Relaxed point defects in Al3Y (P63/mmc)

Each is one defect in a periodic cell, named by the atoms that it adds and removes. Nearby atoms may have rearranged, and its site needn't be the most stable one. Unless it was free, the lattice is the bulk crystal's, which may come from another functional.

One Y vacancy (Al36Y11), relaxed in r2SCAN:
47
Lattice="9.4302 5.4445 0 -9.4302 5.4445 0 12.5735 21.778 9.1775" pbc="T T T"
Al 1.624 6.142 1.14
Al -4.406 6.174 1.147
Al 4.406 6.174 1.147
Y -3.143 9.074 1.137
Al 6.442 9.225 1.14
Al 0 9.431 1.147
Al 1.364 11.856 1.14
Al 2.988 3.78 1.154
Al -1.624 6.142 1.154
Y 3.143 9.074 1.157
Al -1.364 11.856 1.154
Al 7.84 9.992 3.4
Al 5.032 10.074 3.404
Al 1.334 10.21 3.404
Al 6.363 12.421 3.435
Al 0 12.683 3.4
Al 1.59 15.437 3.4
Al 4.432 15.501 3.435
Al 8.065 15.634 3.435
Al 3.065 17.828 3.404
Y 3.224 12.656 3.468
Y 9.431 12.798 3.468
Y 6.205 18.102 3.468
Y 3.143 19.963 5.585
Y 6.287 14.519 5.736
Al 9.463 14.797 5.737
Al 1.765 17.129 5.736
Al 4.458 17.13 5.737
Al 8.116 17.13 5.734
Al 10.808 17.129 5.736
Al 6.287 20.187 5.736
Al 12.541 20.242 5.734
Al 4.94 22.518 5.737
Al 7.634 22.518 5.734
Y 9.43 19.963 5.887
Al 13.939 21.078 8.037
Al 6.21 23.31 8.037
Y 9.349 23.545 8.004
Y 15.798 23.546 8.004
Y 3.143 23.687 8.004
Al 8.141 26.39 8.037
Al 11.24 21.099 8.068
Al 12.574 23.572 8.072
Al 10.984 26.326 8.072
Al 14.163 26.326 8.072
Al 16.972 26.407 8.068
Al 9.509 28.717 8.068

One Al vacancy (Al35Y12), relaxed in r2SCAN:
47
Lattice="9.4302 5.4445 0 -9.4302 5.4445 0 12.5735 21.778 9.1775" pbc="T T T"
Al -1.777 6.233 1.148
Al 1.766 6.17 1.149
Al 4.521 6.17 1.146
Y 3.143 9.022 1.147
Y 9.391 9.076 1.142
Al 0.014 9.294 1.147
Al 6.273 9.294 1.147
Al -1.366 11.677 1.146
Al 1.362 11.67 1.148
Al 4.924 11.67 1.146
Y -3.104 9.076 1.152
Al 4.914 10.097 3.448
Al 7.64 10.1 3.444
Al 0.009 12.475 3.441
Al 6.275 12.454 3.438
Y 3.144 12.71 3.423
Al 1.783 15.549 3.423
Al 10.804 15.547 3.446
Al 4.497 15.552 3.428
Al 8.079 15.554 3.444
Al 3.145 17.903 3.448
Y 6.296 18.15 3.445
Y 9.417 12.704 3.455
Y 6.289 14.521 5.724
Al 9.43 14.773 5.736
Al 1.794 17.113 5.724
Al 4.516 17.122 5.734
Al 8.064 17.134 5.746
Al 10.797 17.134 5.726
Y 3.141 19.966 5.748
Y 9.43 19.969 5.736
Al 6.283 20.207 5.739
Al 12.578 20.207 5.733
Al 4.915 22.567 5.738
Al 7.636 22.557 5.748
Al 11.22 20.989 8.028
Al 13.947 20.986 8.024
Al 6.285 23.348 8.024
Al 12.586 23.343 8.034
Y 3.134 23.594 8.027
Y 9.443 23.593 8.017
Y 15.717 23.599 8.049
Al 8.056 26.436 8.026
Al 10.781 26.443 8.028
Al 14.363 26.441 8.044
Al 17.077 26.438 8.049
Al 9.421 28.809 8.031
